Relaxed structures from a DFT study of these cases:
- Rh (Fm-3m)
- pseudomorphic Rh on Ag(100)

They can include metastable forms and reference structures, such as a clean host or a free molecule. Learned potentials proposed many of the starting structures, and made any amorphous part.

Whole layers (Ag9Rh, net moment 1.2 μB), relaxed in r2SCAN+rVV10 with the first 2 atoms held:
10
Lattice="2.8829 0 0 0 2.8829 0 0 0 38.3" pbc="T T F"
Ag 0 0 2
Ag 1.441 1.441 4.039
Ag 0 0 6.086
Ag 1.441 1.441 8.134
Ag 0 0 10.176
Ag 1.441 1.441 12.218
Ag 0 0 14.26
Ag 1.441 1.441 16.298
Ag 0 0 18.332
Rh 1.441 1.441 20.244

Whole layers (Ag9Rh, net moment 1 μB), relaxed in PBEsol with the first 2 atoms held:
10
Lattice="2.8668 0 0 0 2.8668 0 0 0 38.0859" pbc="T T F"
Ag 0 0 1.989
Ag 1.433 1.433 4.016
Ag 0 0 6.048
Ag 1.433 1.433 8.082
Ag 0 0 10.111
Ag 1.433 1.433 12.141
Ag 0 0 14.17
Ag 1.433 1.433 16.194
Ag 0 0 18.213
Rh 1.433 1.433 20.096

Whole layers (Ag9Rh, net moment 1 μB), relaxed in rev-vdW-DF2 with the first 2 atoms held:
10
Lattice="2.9051 0 0 0 2.9051 0 0 0 38.5961" pbc="T T F"
Ag 0 0 2.015
Ag 1.453 1.453 4.07
Ag 0 0 6.132
Ag 1.453 1.453 8.195
Ag 0 0 10.254
Ag 1.453 1.453 12.313
Ag 0 0 14.372
Ag 1.453 1.453 16.425
Ag 0 0 18.47
Rh 1.453 1.453 20.375

Whole layers (Ag9Rh, net moment 1.1 μB), relaxed in RPBE with the first 2 atoms held:
10
Lattice="2.9775 0 0 0 2.9775 0 0 0 39.5578" pbc="T T F"
Ag 0 0 2.066
Ag 1.489 1.489 4.171
Ag 0 0 6.283
Ag 1.489 1.489 8.398
Ag 0 0 10.507
Ag 1.489 1.489 12.616
Ag 0 0 14.726
Ag 1.489 1.489 16.829
Ag 0 0 18.927
Rh 1.489 1.489 20.842

Whole layers (Ag9Rh2, net moment 2.6 μB), relaxed in r2SCAN+rVV10 with the first 2 atoms held:
11
Lattice="2.8829 0 0 0 2.8829 0 0 0 38.3" pbc="T T F"
Ag 0 0 2
Ag 1.441 1.441 4.039
Ag 0 0 6.088
Ag 1.441 1.441 8.136
Ag 0 0 10.181
Ag 1.441 1.441 12.226
Ag 0 0 14.27
Ag 1.442 1.442 16.311
Ag 0 0 18.339
Rh 1.442 1.442 20.333
Rh 0 0 21.924

Whole layers (Ag9Rh2), relaxed in PBEsol with the first 2 atoms held:
11
Lattice="2.8668 0 0 0 2.8668 0 0 0 38.0859" pbc="T T F"
Ag 0 0 1.989
Ag 1.433 1.433 4.016
Ag 0 0 6.05
Ag 1.433 1.433 8.083
Ag 0 0 10.114
Ag 1.433 1.433 12.145
Ag 0 0 14.176
Ag 1.433 1.433 16.202
Ag 0 0 18.219
Rh 1.433 1.433 20.184
Rh 0 0 21.756

Whole layers (Ag9Rh2), relaxed in rev-vdW-DF2 with the first 2 atoms held:
11
Lattice="2.9051 0 0 0 2.9051 0 0 0 38.5961" pbc="T T F"
Ag 0 0 2.015
Ag 1.453 1.453 4.07
Ag 0 0 6.131
Ag 1.453 1.453 8.192
Ag 0 0 10.251
Ag 1.453 1.453 12.309
Ag 0 0 14.367
Ag 1.453 1.453 16.422
Ag 0 0 18.465
Rh 1.453 1.453 20.445
Rh 0 0 22.017

Whole layers (Ag9Rh2), relaxed in RPBE with the first 2 atoms held:
11
Lattice="2.9775 0 0 0 2.9775 0 0 0 39.5578" pbc="T T F"
Ag 0 0 2.066
Ag 1.489 1.489 4.171
Ag 0 0 6.284
Ag 1.489 1.489 8.397
Ag 0 0 10.508
Ag 1.489 1.489 12.617
Ag 0 0 14.728
Ag 1.489 1.489 16.836
Ag 0 0 18.932
Rh 1.489 1.489 20.939
Rh 0 0 22.464

Whole layers (Ag9Rh3, net moment 0.7 μB), relaxed in r2SCAN+rVV10 with the first 2 atoms held:
12
Lattice="2.8829 0 0 0 2.8829 0 0 0 38.3" pbc="T T F"
Ag 0 0 2
Ag 1.441 1.441 4.039
Ag 2.883 2.883 6.087
Ag 1.441 1.441 8.134
Ag 2.882 2.882 10.177
Ag 1.44 1.44 12.219
Ag 2.881 2.881 14.262
Ag 1.44 1.44 16.3
Ag 2.881 2.881 18.32
Rh 1.44 1.44 20.275
Rh 2.881 2.881 21.951
Rh 1.44 1.44 23.604

Whole layers (Ag9Rh3), relaxed in PBEsol with the first 2 atoms held:
12
Lattice="2.8668 0 0 0 2.8668 0 0 0 38.0859" pbc="T T F"
Ag 0 0 1.989
Ag 1.433 1.433 4.016
Ag 0 0 6.048
Ag 1.433 1.433 8.08
Ag 2.866 2.866 10.109
Ag 1.433 1.433 12.137
Ag 2.866 2.866 14.167
Ag 1.433 1.433 16.19
Ag 2.866 2.866 18.199
Rh 1.433 1.433 20.149
Rh 2.866 2.866 21.831
Rh 1.433 1.433 23.492

Whole layers (Ag9Rh3), relaxed in rev-vdW-DF2 with the first 2 atoms held:
12
Lattice="2.9051 0 0 0 2.9051 0 0 0 38.5961" pbc="T T F"
Ag 0 0 2.015
Ag 1.453 1.453 4.07
Ag 0 0 6.132
Ag 1.452 1.452 8.194
Ag 0 0 10.253
Ag 1.452 1.452 12.31
Ag 2.905 2.905 14.37
Ag 1.452 1.452 16.422
Ag 2.905 2.905 18.458
Rh 1.452 1.452 20.423
Rh 2.905 2.905 22.105
Rh 1.452 1.452 23.768

Whole layers (Ag9Rh3), relaxed in RPBE with the first 2 atoms held:
12
Lattice="2.9775 0 0 0 2.9775 0 0 0 39.5578" pbc="T T F"
Ag 0 0 2.066
Ag 1.489 1.489 4.171
Ag 0 0 6.284
Ag 1.489 1.489 8.398
Ag 0 0 10.509
Ag 1.489 1.489 12.618
Ag 0 0 14.731
Ag 1.489 1.489 16.835
Ag 0 0 18.923
Rh 1.489 1.489 20.912
Rh 0 0 22.566
Rh 1.489 1.489 24.204

Whole layers (Ag9Rh, net moment 0.7 μB), relaxed in r2SCAN+rVV10 with the first 2 atoms held:
10
Lattice="2.8829 0 0 0 2.8829 0 0 0 38.3" pbc="T T F"
Ag 0 0 2
Ag 1.441 1.441 4.039
Ag 0 0 6.087
Ag 1.441 1.441 8.135
Ag 0 0 10.178
Ag 1.441 1.441 12.222
Ag 0 0 14.26
Ag 1.441 1.441 16.284
Rh 0 0 18.201
Ag 1.441 1.441 20.086

Whole layers (Ag9Rh, net moment 0.4 μB), relaxed in PBEsol with the first 2 atoms held:
10
Lattice="2.8668 0 0 0 2.8668 0 0 0 38.0859" pbc="T T F"
Ag 0 0 1.989
Ag 1.433 1.433 4.016
Ag 0 0 6.049
Ag 1.433 1.433 8.084
Ag 0 0 10.115
Ag 1.433 1.433 12.147
Ag 0 0 14.173
Ag 1.433 1.433 16.186
Rh 0 0 18.085
Ag 1.433 1.433 19.95

Whole layers (Ag9Rh, net moment 0.5 μB), relaxed in rev-vdW-DF2 with the first 2 atoms held:
10
Lattice="2.9051 0 0 0 2.9051 0 0 0 38.5961" pbc="T T F"
Ag 0 0 2.015
Ag 1.453 1.453 4.07
Ag 0 0 6.131
Ag 1.453 1.453 8.195
Ag 0 0 10.253
Ag 1.453 1.453 12.313
Ag 0 0 14.367
Ag 1.453 1.453 16.404
Rh 0 0 18.318
Ag 1.453 1.453 20.206

Whole layers (Ag9Rh, net moment 0.6 μB), relaxed in RPBE with the first 2 atoms held:
10
Lattice="2.9775 0 0 0 2.9775 0 0 0 39.5578" pbc="T T F"
Ag 0 0 2.066
Ag 1.489 1.489 4.171
Ag 0 0 6.283
Ag 1.489 1.489 8.397
Ag 0 0 10.506
Ag 1.489 1.489 12.618
Ag 0 0 14.724
Ag 1.489 1.489 16.811
Rh 0 0 18.74
Ag 1.489 1.489 20.633
